Relaxed structures from a DFT study of the reaction O-Ru(C5H5)(CO)2* + H2O → O-Ru(OH)(CO)2* + CpH (co-reactant's ligand exchange; following O-H* + RuCpEt(CO)2 → O-Ru(C5H5)(CO)2* + C2H6; the grafted Ru is bonded to one O of the surface) on α-cristobalite SiO2(101) with 4.9 single silanols per nm²

They can include metastable forms and reference structures, such as a clean host or a free molecule. Learned potentials proposed many of the starting structures, and made any amorphous part.

A slab (C7H22O67RuSi32), relaxed in r2SCAN+rVV10 with the first 40 atoms held:
129
Lattice="12.8567 0 0 -2.0524 12.6918 0 0 0 27.5" pbc="T T F"
H 7.08 2.814 6
H 3.353 5.987 6
H -0.375 9.16 6
H 8.755 12.333 6
H 1.73 0.184 6.474
H 10.859 3.357 6.474
H 7.132 6.53 6.474
H 3.405 9.703 6.474
O 5.86 1.102 7.332
O 2.133 4.275 7.332
O 11.262 7.448 7.332
O 7.535 10.621 7.332
Si 6.589 2.542 7.355
Si 2.862 5.715 7.355
Si -0.866 8.888 7.355
Si 8.264 12.061 7.355
Si 2.254 0.294 7.843
O 9.266 0.518 7.774
Si 11.383 3.467 7.843
O 5.539 3.691 7.774
Si 7.656 6.64 7.843
O 1.812 6.864 7.774
Si 3.929 9.813 7.843
O 10.942 10.037 7.774
O 0 2.816 7.898
O 9.129 5.989 7.898
O 5.402 9.162 7.898
O 1.675 12.335 7.898
Si 5.232 0.017 8.345
O 2.383 1.84 8.29
Si 1.505 3.19 8.345
O 11.512 5.013 8.29
Si 10.634 6.363 8.345
O 7.785 8.186 8.29
Si 6.907 9.536 8.345
O 4.058 11.358 8.29
O 7.806 2.577 8.414
O 4.078 5.75 8.414
O 0.351 8.923 8.414
O 9.48 12.096 8.414
Si 10.777 11.239 8.843
Si 9.106 1.719 8.851
O 10.407 2.677 8.863
Si 5.373 4.89 8.859
O 6.68 5.842 8.866
Si 1.651 8.07 8.858
O 2.959 9.016 8.862
O -0.776 12.191 8.866
O 5.301 0.638 9.827
O 1.541 3.834 9.825
O 10.641 6.981 9.837
O 6.935 10.155 9.833
O 10.534 10.655 10.327
O 8.939 1.139 10.35
O 5.147 4.329 10.359
O 1.446 7.556 10.377
O 0.073 2.155 11.199
O 1.797 11.63 11.205
Si 4.625 0.354 11.26
Si 0.878 3.561 11.262
O 9.17 5.348 11.287
Si 9.979 6.749 11.288
O 5.503 8.48 11.28
Si 6.284 9.899 11.281
O 3.591 1.563 11.547
O -0.131 4.766 11.627
O 8.988 7.975 11.634
O 5.26 11.103 11.613
Si 11.086 10.853 11.83
Si 9.407 1.363 11.884
Si 5.621 4.484 11.902
Si 1.925 7.749 11.916
O -0.312 10.206 11.983
O 7.101 3.87 12.08
O 3.392 7.113 12.111
O 10.879 0.755 12.156
O -1.649 12.421 12.214
Si 12.436 1.111 12.339
O 9.508 2.929 12.256
O 5.72 6.037 12.338
O 5.772 0.378 12.406
O 2.024 3.518 12.402
Si 8.628 4.279 12.385
O 11.15 6.741 12.406
Si 4.942 7.447 12.407
O 2.029 9.288 12.4
O 7.447 9.932 12.404
Si 1.19 10.688 12.395
Si 3.345 2.634 12.733
Si -0.366 5.908 12.748
O 8.356 0.577 12.826
O 4.597 3.653 12.847
O 0.878 6.924 12.84
Si 8.788 9.111 12.773
O 10.061 10.104 12.837
Si 5.062 12.234 12.75
O 1.262 11.542 13.742
O -0.135 1.772 13.81
O 8.723 4.903 13.878
O 5.251 8.065 13.881
H 3.195 0.84 14.036
H 0.807 1.834 14.039
O 3.003 1.799 14.095
H 5 8.98 14.056
O 4.928 11.402 14.143
O -0.665 5.2 14.193
H -0.372 4.291 14.315
H 9.594 5.022 14.27
O 8.66 8.455 14.257
H 7.811 8.042 14.458
H -1.551 12.22 14.741
H 4.888 11.879 14.975
H 11.112 9.556 15.076
H 10.117 7.459 15.264
H 11.302 6.483 15.397
O 2.251 8.114 15.378
C 1.764 9.15 15.412
C -1.199 11.664 15.596
C -1.272 10.254 15.745
Ru 0.93 10.806 15.668
O 10.834 7.192 15.855
C 2.534 11.527 16.269
O 3.493 11.971 16.725
C -0.513 12.217 16.702
H 1.745 0.571 16.868
C -0.622 9.921 16.975
H -0.537 8.921 17.371
C -0.145 11.125 17.565
H 0.37 11.209 18.51

A slab (C7H20O66RuSi32), relaxed in r2SCAN+rVV10 with the first 40 atoms held:
126
Lattice="12.8567 0 0 -2.0524 12.6918 0 0 0 27.5" pbc="T T F"
H 7.08 2.814 6
H 3.353 5.987 6
H -0.375 9.16 6
H 8.755 12.333 6
H 1.73 0.184 6.474
H 10.859 3.357 6.474
H 7.132 6.53 6.474
H 3.405 9.703 6.474
O 5.86 1.102 7.332
O 2.133 4.275 7.332
O 11.262 7.448 7.332
O 7.535 10.621 7.332
Si 6.589 2.542 7.355
Si 2.862 5.715 7.355
Si -0.866 8.888 7.355
Si 8.264 12.061 7.355
Si 2.254 0.294 7.843
O 9.266 0.518 7.774
Si 11.383 3.467 7.843
O 5.539 3.691 7.774
Si 7.656 6.64 7.843
O 1.812 6.864 7.774
Si 3.929 9.813 7.843
O 10.942 10.037 7.774
O 0 2.816 7.898
O 9.129 5.989 7.898
O 5.402 9.162 7.898
O 1.675 12.335 7.898
Si 5.232 0.017 8.345
O 2.383 1.84 8.29
Si 1.505 3.19 8.345
O 11.512 5.013 8.29
Si 10.634 6.363 8.345
O 7.785 8.186 8.29
Si 6.907 9.536 8.345
O 4.058 11.358 8.29
O 7.806 2.577 8.414
O 4.078 5.75 8.414
O 0.351 8.923 8.414
O 9.48 12.096 8.414
Si 10.775 11.238 8.845
Si 9.107 1.719 8.854
O 10.408 2.676 8.863
Si 5.376 4.892 8.858
O 6.681 5.845 8.865
Si 1.646 8.07 8.858
O 2.959 9.011 8.865
O -0.775 12.188 8.866
O 5.309 0.613 9.836
O 1.551 3.823 9.828
O 10.649 7.004 9.824
O 6.939 10.153 9.836
O 10.516 10.662 10.328
O 8.936 1.152 10.356
O 5.172 4.345 10.369
O 1.407 7.562 10.375
O 0.094 2.125 11.203
O 9.184 5.327 11.218
Si 4.648 0.338 11.277
Si 0.886 3.537 11.262
Si 9.988 6.735 11.265
O 5.529 8.478 11.283
Si 6.31 9.902 11.297
O 1.814 11.616 11.266
O 3.615 1.559 11.534
O -0.132 4.732 11.618
O 8.985 7.939 11.643
O 5.289 11.104 11.64
Si 11.067 10.844 11.834
Si 9.402 1.364 11.894
Si 5.63 4.513 11.915
Si 1.885 7.724 11.913
O -0.328 10.188 11.947
O 7.115 3.928 12.135
O 3.364 7.091 12.055
O 10.877 0.758 12.153
O -1.65 12.406 12.233
Si 12.435 1.093 12.348
O 9.505 2.932 12.275
O 5.785 0.375 12.425
O 2.035 3.5 12.402
Si 8.662 4.305 12.368
O 5.691 6.064 12.371
O 11.157 6.7 12.376
Si 4.896 7.471 12.376
O 1.98 9.249 12.447
O 7.472 9.912 12.418
Si 1.157 10.663 12.417
Si 3.37 2.632 12.713
O 8.358 0.583 12.839
O 4.606 3.667 12.846
Si -0.381 5.857 12.758
Si 8.803 9.068 12.797
O 10.052 10.096 12.843
Si 5.071 12.227 12.794
O 0.883 6.861 12.853
O -0.15 1.77 13.818
O 8.854 5.012 13.826
O 5.063 8.258 13.796
O 1.161 11.481 13.793
H 3.244 0.824 13.992
H 0.791 1.811 14.048
O 3.067 1.784 14.077
H 9.763 5.073 14.149
H -0.461 4.187 14.236
O -0.702 5.119 14.177
O 4.905 11.516 14.239
H 8.431 7.465 14.296
O 8.68 8.394 14.262
H 5.039 10.561 14.254
H 4.567 7.95 14.558
O -1.017 8.231 14.733
C -0.373 9.156 14.932
Ru 0.568 10.62 15.599
C 2.115 9.591 15.694
H 10.861 12.203 15.733
H 2.331 0.936 15.926
O 3.039 8.927 15.856
C -1.133 11.949 16.329
C 2.11 0.024 16.458
C -0.982 10.795 17.164
H 11.14 10.015 17.301
C 0.943 12.059 17.338
H 1.926 12.4 17.622
C 0.3 10.851 17.779
H 0.699 10.135 18.48

A slab (C2H16O67RuSi32), relaxed in r2SCAN+rVV10 with the first 40 atoms held:
118
Lattice="12.8567 0 0 -2.0524 12.6918 0 0 0 27.5" pbc="T T F"
H 7.08 2.814 6
H 3.353 5.987 6
H -0.375 9.16 6
H 8.755 12.333 6
H 1.73 0.184 6.474
H 10.859 3.357 6.474
H 7.132 6.53 6.474
H 3.405 9.703 6.474
O 5.86 1.102 7.332
O 2.133 4.275 7.332
O 11.262 7.448 7.332
O 7.535 10.621 7.332
Si 6.589 2.542 7.355
Si 2.862 5.715 7.355
Si -0.866 8.888 7.355
Si 8.264 12.061 7.355
Si 2.254 0.295 7.843
O 9.267 0.518 7.773
Si 11.383 3.467 7.843
O 5.539 3.691 7.773
Si 7.656 6.64 7.843
O 1.812 6.864 7.773
Si 3.929 9.813 7.843
O 10.941 10.037 7.773
O 0 2.816 7.898
O 9.129 5.989 7.898
O 5.402 9.162 7.898
O 1.675 12.335 7.898
Si 5.232 0.017 8.345
O 2.383 1.84 8.29
Si 1.505 3.19 8.345
O 11.512 5.013 8.29
Si 10.634 6.363 8.345
O 7.785 8.186 8.29
Si 6.907 9.536 8.345
O 4.058 11.358 8.29
O 7.806 2.577 8.414
O 4.078 5.75 8.414
O 0.351 8.923 8.414
O 9.481 12.096 8.414
Si 5.373 4.884 8.85
Si 10.776 11.238 8.846
Si 9.104 1.718 8.856
O 10.406 2.673 8.864
O 6.677 5.842 8.867
Si 1.657 8.076 8.864
O 2.961 9.022 8.86
O -0.775 12.19 8.865
O 5.292 0.693 9.799
O 1.526 3.817 9.833
O 10.631 6.977 9.84
O 6.918 10.174 9.824
O 5.136 4.241 10.31
O 10.546 10.654 10.332
O 8.919 1.135 10.358
O 1.511 7.635 10.423
O 1.774 11.639 11.068
Si 4.567 0.387 11.194
O 0.023 2.203 11.263
Si 0.868 3.587 11.286
O 9.222 5.332 11.337
Si 9.995 6.757 11.309
O 5.546 8.463 11.281
Si 6.296 9.895 11.281
O 3.513 1.556 11.521
O -0.076 4.849 11.632
O 5.225 11.069 11.625
O 8.987 7.973 11.651
Si 5.637 4.417 11.839
Si 11.072 10.868 11.845
Si 9.392 1.33 11.897
O 7.12 3.813 12.016
Si 1.977 7.802 11.97
O -0.3 10.242 11.992
O 10.86 0.716 12.154
O 5.737 5.981 12.179
O 3.44 7.196 12.243
O -1.648 12.439 12.201
O 5.722 0.405 12.331
O 9.493 2.887 12.297
Si 1.192 10.759 12.308
Si 12.409 1.112 12.375
O 2.028 3.538 12.414
Si 8.626 4.252 12.396
O 11.186 6.791 12.404
Si 5.039 7.407 12.416
O 7.471 9.983 12.379
O 2.087 9.372 12.49
Si 3.332 2.629 12.728
Si 4.985 12.255 12.687
O 8.329 0.511 12.831
O 4.617 3.611 12.807
Si -0.335 5.963 12.782
Si 8.783 9.116 12.794
O 10.071 10.096 12.845
O 0.903 7.011 12.879
O 1.419 11.614 13.647
O -0.208 1.745 13.856
O 8.637 4.857 13.895
O 5.525 7.915 13.861
H 3.223 0.844 14.043
O 3.037 1.802 14.095
O 4.545 11.546 14.137
H 0.701 1.701 14.185
O -0.609 5.252 14.214
H -0.356 4.33 14.319
H 9.457 5.214 14.251
O 8.566 8.477 14.26
H 7.689 8.092 14.394
H 4.959 8.446 14.492
H 5.185 10.995 14.616
Ru 2.676 10.484 14.834
O 4.224 9.372 15.497
C 1.31 9.456 15.479
O 0.462 8.81 15.892
H 4.094 8.91 16.328
C 2.515 11.532 16.285
O 2.414 12.195 17.214

A slab (C2H16O67RuSi32, net moment 2 μB), relaxed in r2SCAN+rVV10 with the first 40 atoms held:
118
Lattice="12.8567 0 0 -2.0524 12.6918 0 0 0 27.5" pbc="T T F"
H 7.08 2.814 6
H 3.353 5.987 6
H -0.375 9.16 6
H 8.755 12.333 6
H 1.73 0.184 6.474
H 10.859 3.357 6.474
H 7.132 6.53 6.474
H 3.405 9.703 6.474
O 5.86 1.102 7.332
O 2.133 4.275 7.332
O 11.262 7.448 7.332
O 7.535 10.621 7.332
Si 6.589 2.542 7.355
Si 2.862 5.715 7.355
Si -0.866 8.888 7.355
Si 8.264 12.061 7.355
Si 2.254 0.295 7.843
O 9.267 0.518 7.773
Si 11.383 3.467 7.843
O 5.539 3.691 7.773
Si 7.656 6.64 7.843
O 1.812 6.864 7.773
Si 3.929 9.813 7.843
O 10.941 10.037 7.773
O 0 2.816 7.898
O 9.129 5.989 7.898
O 5.402 9.162 7.898
O 1.675 12.335 7.898
Si 5.232 0.017 8.345
O 2.383 1.84 8.29
Si 1.505 3.19 8.345
O 11.512 5.013 8.29
Si 10.634 6.363 8.345
O 7.785 8.186 8.29
Si 6.907 9.536 8.345
O 4.058 11.358 8.29
O 7.806 2.577 8.414
O 4.078 5.75 8.414
O 0.351 8.923 8.414
O 9.481 12.096 8.414
Si 5.375 4.888 8.85
Si 9.106 1.72 8.85
O 10.407 2.675 8.863
O 6.677 5.846 8.865
Si 1.653 8.066 8.855
O 2.954 9.023 8.863
Si 10.781 11.239 8.852
O -0.775 12.196 8.862
O 5.275 0.681 9.81
O 1.533 3.835 9.823
O 10.627 7.001 9.829
O 6.902 10.159 9.835
O 5.164 4.274 10.327
O 8.927 1.139 10.35
O 1.481 7.509 10.363
O 10.596 10.672 10.351
Si 4.563 0.43 11.226
O 0.04 2.217 11.24
O 1.736 11.704 11.167
Si 0.855 3.617 11.266
O 9.163 5.401 11.306
Si 9.971 6.806 11.291
O 5.452 8.553 11.349
Si 6.267 9.947 11.299
O 3.542 1.634 11.546
O -0.13 4.848 11.595
O 8.984 8.04 11.627
O 5.251 11.173 11.623
Si 9.412 1.392 11.875
Si 5.652 4.49 11.856
Si 1.946 7.73 11.901
Si 11.091 10.907 11.877
O 7.12 3.864 12.08
O -0.296 10.289 12.114
O 10.869 0.763 12.153
O 9.526 2.959 12.22
O 5.774 6.06 12.181
O 3.405 7.106 12.185
O -1.64 12.483 12.222
O 2.075 9.302 12.274
O 5.722 0.463 12.363
Si 12.418 1.153 12.372
O 2.009 3.601 12.404
Si 8.642 4.306 12.386
O 11.153 6.81 12.393
Si 4.97 7.433 12.428
O 7.438 10.003 12.406
Si 1.248 10.699 12.356
Si 3.33 2.726 12.727
Si 5.014 12.348 12.698
O 8.342 0.624 12.834
O 4.602 3.72 12.823
Si -0.381 5.957 12.755
Si 8.777 9.16 12.79
O 10.042 10.162 12.849
O 0.877 6.974 12.851
O 1.59 11.434 13.748
O -0.206 1.819 13.842
O 8.741 4.894 13.89
O 5.378 7.883 13.924
O 3.021 1.934 14.119
H 3.318 1.014 14.152
H 0.701 1.784 14.173
O -0.691 5.224 14.171
H 9.606 5.16 14.221
O 4.677 11.67 14.18
H -0.406 4.31 14.277
O 8.604 8.503 14.255
H 7.781 8.023 14.404
H 4.943 8.565 14.471
H 5.399 11.233 14.652
Ru 2.849 10.68 15.107
C 1.547 9.632 15.839
O 4.367 9.634 15.767
O 0.732 8.989 16.325
H 4.175 8.979 16.446
C 2.612 12.034 16.663
O 2.124 12.336 17.647

A slab (C2H16O67RuSi32), relaxed in r2SCAN+rVV10 with the first 40 atoms held:
118
Lattice="12.8567 0 0 -2.0524 12.6918 0 0 0 27.5" pbc="T T F"
H 7.08 2.814 6
H 3.353 5.987 6
H -0.375 9.16 6
H 8.755 12.333 6
H 1.73 0.184 6.474
H 10.859 3.357 6.474
H 7.132 6.53 6.474
H 3.405 9.703 6.474
O 5.86 1.102 7.332
O 2.133 4.275 7.332
O 11.262 7.448 7.332
O 7.535 10.621 7.332
Si 6.589 2.542 7.355
Si 2.862 5.715 7.355
Si -0.866 8.888 7.355
Si 8.264 12.061 7.355
Si 2.254 0.294 7.843
O 9.266 0.518 7.774
Si 11.383 3.467 7.843
O 5.539 3.691 7.774
Si 7.656 6.64 7.843
O 1.812 6.864 7.774
Si 3.929 9.813 7.843
O 10.942 10.037 7.774
O 0 2.816 7.898
O 9.129 5.989 7.898
O 5.402 9.162 7.898
O 1.675 12.335 7.898
Si 5.232 0.017 8.345
O 2.383 1.84 8.29
Si 1.505 3.19 8.345
O 11.512 5.013 8.29
Si 10.634 6.363 8.345
O 7.785 8.186 8.29
Si 6.907 9.536 8.345
O 4.058 11.358 8.29
O 7.806 2.577 8.414
O 4.078 5.75 8.414
O 0.351 8.923 8.414
O 9.48 12.096 8.414
Si 9.1 1.715 8.85
O 10.408 2.668 8.867
Si 5.376 4.89 8.855
O 6.68 5.844 8.867
Si 1.648 8.065 8.857
O 2.957 9.011 8.864
Si 10.781 11.252 8.856
O -0.765 12.19 8.863
O 5.271 0.68 9.809
O 1.568 3.808 9.83
O 10.645 6.975 9.84
O 6.946 10.138 9.84
O 8.869 1.106 10.327
O 5.173 4.31 10.353
O 1.421 7.51 10.358
O 10.57 10.815 10.402
O 1.965 11.486 11.108
Si 4.675 0.267 11.244
O 0.171 2.03 11.17
Si 0.907 3.473 11.256
O 9.274 5.266 11.297
Si 10.046 6.692 11.313
O 5.595 8.395 11.29
Si 6.342 9.835 11.302
O -0.129 4.645 11.621
O 3.549 1.365 11.656
O 9.052 7.9 11.71
O 5.289 11.002 11.671
Si 9.429 1.249 11.837
O 10.916 0.611 11.922
Si 5.689 4.424 11.884
Si 1.947 7.631 11.887
Si -1.736 10.911 11.918
O 7.172 3.822 12.047
O 3.437 7.026 11.994
O -0.257 10.294 11.999
O 9.551 2.806 12.246
O 5.861 0.374 12.328
Si 1.302 10.612 12.326
Si 12.384 1.119 12.354
O 2.082 3.448 12.379
Si 8.711 4.186 12.376
O 5.745 5.958 12.38
O 11.248 6.678 12.393
Si 4.965 7.372 12.385
O 2.032 9.167 12.385
O 7.521 9.879 12.404
O -1.604 12.447 12.547
Si 3.392 2.57 12.703
O 8.453 0.427 12.832
O 4.677 3.528 12.799
Si -0.321 5.779 12.769
O 0.966 6.758 12.833
Si 8.855 9.063 12.827
Si 5.087 12.178 12.769
O 10.119 10.075 12.86
O 1.52 11.483 13.645
O 12.376 2.014 13.693
O 8.809 4.79 13.875
O 5.158 7.984 13.878
H 4.949 8.91 14.041
H -0.56 4.056 14.13
O 3.087 1.802 14.16
O -0.606 5.025 14.178
H 9.681 5.001 14.225
O 4.766 11.51 14.219
O 8.729 8.47 14.323
H 3.818 11.494 14.406
H 0.022 1.684 14.512
H 7.958 7.932 14.522
H 2.556 2.31 14.798
Ru 0.155 12.508 14.753
C -0.767 11.03 15.311
O 0.989 1.237 15.563
O -1.332 10.119 15.707
C 1.166 12.336 16.222
H 0.575 1.003 16.396
O 1.816 12.218 17.159

A slab (C2H16O67RuSi32, net moment 2 μB), relaxed in r2SCAN+rVV10 with the first 40 atoms held:
118
Lattice="12.8567 0 0 -2.0524 12.6918 0 0 0 27.5" pbc="T T F"
H 7.08 2.814 6
H 3.353 5.987 6
H -0.375 9.16 6
H 8.755 12.333 6
H 1.73 0.184 6.474
H 10.859 3.357 6.474
H 7.132 6.53 6.474
H 3.405 9.703 6.474
O 5.86 1.102 7.332
O 2.133 4.275 7.332
O 11.262 7.448 7.332
O 7.535 10.621 7.332
Si 6.589 2.542 7.355
Si 2.862 5.715 7.355
Si -0.866 8.888 7.355
Si 8.264 12.061 7.355
Si 2.254 0.294 7.843
O 9.266 0.518 7.774
Si 11.383 3.467 7.843
O 5.539 3.691 7.774
Si 7.656 6.64 7.843
O 1.812 6.864 7.774
Si 3.929 9.813 7.843
O 10.942 10.037 7.774
O 0 2.816 7.898
O 9.129 5.989 7.898
O 5.402 9.162 7.898
O 1.675 12.335 7.898
Si 5.232 0.017 8.345
O 2.383 1.84 8.29
Si 1.505 3.19 8.345
O 11.512 5.013 8.29
Si 10.634 6.363 8.345
O 7.785 8.186 8.29
Si 6.907 9.536 8.345
O 4.058 11.358 8.29
O 7.806 2.577 8.414
O 4.078 5.75 8.414
O 0.351 8.923 8.414
O 9.48 12.096 8.414
Si 9.1 1.717 8.851
O 10.408 2.668 8.866
Si 5.376 4.892 8.852
O 6.68 5.845 8.866
Si 1.648 8.066 8.857
O 2.957 9.013 8.864
Si 10.78 11.244 8.853
O -0.77 12.193 8.864
O 5.266 0.679 9.812
O 1.569 3.813 9.831
O 10.648 6.979 9.838
O 6.946 10.145 9.837
O 8.866 1.127 10.336
O 5.17 4.315 10.35
O 1.428 7.524 10.364
O 10.581 10.729 10.372
O 1.927 11.52 11.129
Si 4.659 0.293 11.25
O 0.121 2.088 11.175
Si 0.901 3.504 11.26
O 9.262 5.286 11.292
Si 10.035 6.711 11.307
O 5.563 8.433 11.289
Si 6.334 9.86 11.298
O -0.112 4.699 11.62
O 3.55 1.405 11.662
O 9.032 7.914 11.691
O 5.295 11.043 11.656
Si 9.412 1.288 11.85
Si 5.683 4.452 11.879
Si 1.949 7.655 11.894
Si -1.743 10.885 11.891
O 10.892 0.653 11.96
O 3.431 7.034 12.017
O -0.258 10.277 12.03
O 7.161 3.841 12.05
O 5.839 0.383 12.344
Si 12.39 1.11 12.332
O 9.539 2.843 12.262
Si 1.293 10.619 12.336
O 2.066 3.459 12.393
Si 8.695 4.219 12.38
O 5.756 5.991 12.355
O 11.228 6.702 12.398
Si 4.962 7.396 12.386
O 2.058 9.194 12.385
O 7.506 9.891 12.406
O -1.636 12.436 12.392
Si 3.391 2.602 12.718
O 8.427 0.473 12.843
O 4.662 3.582 12.802
Si -0.327 5.821 12.773
O 0.948 6.814 12.847
Si 8.842 9.069 12.82
Si 5.081 12.202 12.767
O 10.111 10.071 12.853
O 12.464 1.944 13.721
O 1.523 11.493 13.667
O 8.782 4.838 13.874
O 5.171 7.999 13.88
H 4.985 8.93 14.044
O 3.154 1.841 14.184
H -0.527 4.104 14.16
O -0.609 5.068 14.183
H 9.65 5.073 14.221
O 4.781 11.511 14.213
O 8.71 8.461 14.309
H 3.838 11.496 14.417
H 0.14 1.604 14.479
H 7.934 7.925 14.498
H 2.767 2.395 14.875
Ru 0.345 12.466 14.921
C -0.515 10.953 15.467
O 1.127 1.049 15.717
O -1.027 9.999 15.845
H 0.5 0.673 16.344
C 1.645 12.354 16.556
O 1.997 11.774 17.47

A slab (C2H16O67RuSi32), relaxed in r2SCAN+rVV10 with the first 40 atoms held:
118
Lattice="12.8567 0 0 -2.0524 12.6918 0 0 0 27.5" pbc="T T F"
H 7.08 2.814 6
H 3.353 5.987 6
H -0.375 9.16 6
H 8.755 12.333 6
H 1.73 0.184 6.474
H 10.859 3.357 6.474
H 7.132 6.53 6.474
H 3.405 9.703 6.474
O 5.86 1.102 7.332
O 2.133 4.275 7.332
O 11.262 7.448 7.332
O 7.535 10.621 7.332
Si 6.589 2.542 7.355
Si 2.862 5.715 7.355
Si -0.866 8.888 7.355
Si 8.264 12.061 7.355
Si 2.254 0.294 7.843
O 9.266 0.518 7.774
Si 11.383 3.467 7.843
O 5.539 3.691 7.774
Si 7.656 6.64 7.843
O 1.812 6.864 7.774
Si 3.929 9.813 7.843
O 10.942 10.037 7.774
O 0 2.816 7.898
O 9.129 5.989 7.898
O 5.402 9.162 7.898
O 1.675 12.335 7.898
Si 5.232 0.017 8.345
O 2.383 1.84 8.29
Si 1.505 3.19 8.345
O 11.512 5.013 8.29
Si 10.634 6.363 8.345
O 7.785 8.186 8.29
Si 6.907 9.536 8.345
O 4.058 11.358 8.29
O 7.806 2.577 8.414
O 4.078 5.75 8.414
O 0.351 8.923 8.414
O 9.48 12.096 8.414
Si 10.775 11.238 8.843
Si 9.108 1.72 8.852
O 10.408 2.677 8.863
Si 5.377 4.892 8.855
O 6.68 5.846 8.865
Si 1.646 8.065 8.851
O 2.955 9.014 8.867
O -0.773 12.187 8.866
O 5.267 0.656 9.829
O 1.552 3.82 9.828
O 10.666 7.002 9.824
O 6.932 10.145 9.842
O 1.415 7.502 10.349
O 10.519 10.656 10.324
O 8.947 1.143 10.352
O 5.18 4.325 10.356
O 1.843 11.578 11.145
O 0.15 2.087 11.211
O 9.26 5.287 11.218
Si 4.631 0.33 11.277
Si 0.914 3.514 11.273
Si 10.026 6.713 11.272
O 5.563 8.438 11.291
Si 6.337 9.863 11.314
O -0.123 4.695 11.64
O 3.583 1.489 11.68
O 8.996 7.893 11.651
O 5.305 11.044 11.7
Si 11.09 10.81 11.825
Si 9.45 1.335 11.88
Si 5.679 4.474 11.889
Si 1.93 7.643 11.874
O -0.298 10.143 11.896
O 3.408 7.011 12.009
O 10.923 0.719 12.116
O 7.169 3.884 12.07
O -1.609 12.362 12.25
O 9.554 2.894 12.285
O 2.046 9.189 12.346
Si 1.215 10.575 12.259
O 5.806 0.352 12.39
Si 12.48 1.057 12.354
O 2.071 3.508 12.4
Si 8.706 4.266 12.355
O 5.755 6.021 12.353
O 11.203 6.711 12.381
Si 4.931 7.41 12.367
O 7.51 9.881 12.423
O 8.403 0.544 12.821
Si 3.386 2.648 12.799
O 4.674 3.628 12.83
Si -0.354 5.836 12.765
O 0.926 6.826 12.846
Si 8.836 9.027 12.804
O 10.098 10.039 12.831
Si 5.09 12.227 12.781
O 1.324 11.447 13.608
O -0.139 1.74 13.818
O 8.854 4.973 13.816
O 5.066 8.173 13.799
H 0.778 1.743 14.129
H 9.749 5.019 14.177
O -0.699 5.138 14.195
O 3.036 2.034 14.256
H -0.388 4.235 14.324
H 8.42 7.444 14.313
O 8.712 8.36 14.269
O 4.825 11.623 14.274
H 4.566 7.842 14.548
H 5.26 10.788 14.479
H 3.645 1.423 14.713
H 3.326 12.672 15.393
C -0.183 10.025 15.52
Ru 1.315 11.179 15.503
O -1.107 9.354 15.587
C 2.296 9.695 15.711
O 4.479 0.043 15.751
O 2.945 8.745 15.794

A slab (C2H16O67RuSi32, net moment 2 μB), relaxed in r2SCAN+rVV10 with the first 40 atoms held:
118
Lattice="12.8567 0 0 -2.0524 12.6918 0 0 0 27.5" pbc="T T F"
H 7.08 2.814 6
H 3.353 5.987 6
H -0.375 9.16 6
H 8.755 12.333 6
H 1.73 0.184 6.474
H 10.859 3.357 6.474
H 7.132 6.53 6.474
H 3.405 9.703 6.474
O 5.86 1.102 7.332
O 2.133 4.275 7.332
O 11.262 7.448 7.332
O 7.535 10.621 7.332
Si 6.589 2.542 7.355
Si 2.862 5.715 7.355
Si -0.866 8.888 7.355
Si 8.264 12.061 7.355
Si 2.254 0.294 7.843
O 9.266 0.518 7.774
Si 11.383 3.467 7.843
O 5.539 3.691 7.774
Si 7.656 6.64 7.843
O 1.812 6.864 7.774
Si 3.929 9.813 7.843
O 10.942 10.037 7.774
O 0 2.816 7.898
O 9.129 5.989 7.898
O 5.402 9.162 7.898
O 1.675 12.335 7.898
Si 5.232 0.017 8.345
O 2.383 1.84 8.29
Si 1.505 3.19 8.345
O 11.512 5.013 8.29
Si 10.634 6.363 8.345
O 7.785 8.186 8.29
Si 6.907 9.536 8.345
O 4.058 11.358 8.29
O 7.806 2.577 8.414
O 4.078 5.75 8.414
O 0.351 8.923 8.414
O 9.48 12.096 8.414
Si 9.107 1.719 8.855
O 10.407 2.677 8.864
Si 5.378 4.893 8.855
O 6.68 5.849 8.863
Si 1.651 8.066 8.854
O 2.954 9.021 8.863
Si 10.777 11.237 8.851
O -0.776 12.19 8.864
O 5.232 0.645 9.834
O 1.516 3.836 9.82
O 10.654 7.005 9.824
O 6.947 10.185 9.818
O 10.549 10.652 10.339
O 8.933 1.149 10.361
O 5.191 4.333 10.358
O 1.472 7.501 10.358
O 0.061 2.176 11.248
O 9.189 5.345 11.236
O 5.45 8.528 11.201
Si 6.252 9.935 11.241
Si 4.549 0.424 11.282
Si 0.845 3.596 11.262
Si 9.974 6.762 11.26
O 1.688 11.713 11.254
O 3.58 1.665 11.627
O -0.177 4.808 11.584
O 8.95 7.969 11.585
O 5.238 11.15 11.558
Si 9.394 1.365 11.901
Si 5.648 4.553 11.898
Si 1.918 7.728 11.899
Si 11.038 10.857 11.869
O -0.359 10.217 12.077
O 10.864 0.772 12.186
O 7.12 3.949 12.16
O 3.396 7.14 12.179
O -1.688 12.423 12.232
O 9.484 2.93 12.28
O 5.77 6.125 12.263
O 2.019 9.291 12.287
O 5.728 0.406 12.401
Si 12.426 1.125 12.39
O 2.003 3.636 12.383
Si 8.669 4.318 12.385
O 11.126 6.785 12.396
Si 4.949 7.507 12.365
O 7.39 9.948 12.391
Si 1.164 10.669 12.393
Si -0.402 5.924 12.738
Si 8.718 9.086 12.736
Si 5.011 12.265 12.706
O 8.328 0.565 12.831
Si 3.322 2.782 12.784
O 4.594 3.788 12.848
O 0.864 6.926 12.831
O 9.981 10.087 12.831
O 8.912 5.016 13.84
O 5.235 8.239 13.803
O 1.356 11.37 13.821
O -0.151 1.783 13.852
H 6.149 8.164 14.117
O 8.355 8.351 14.147
H 5.137 10.554 14.146
O 4.748 11.441 14.123
H 0.772 1.754 14.152
O 2.947 2.116 14.2
H 9.821 4.97 14.169
O -0.75 5.199 14.155
H -0.324 4.356 14.342
H 8.723 7.472 14.294
H 3.586 1.486 14.628
O 2.625 8.186 15.334
C 2.655 9.32 15.254
Ru 2.638 11.258 15.325
O 4.665 0.533 15.418
H 4.835 0.903 16.289
C 3.268 11.001 17.088
O 3.56 10.792 18.175
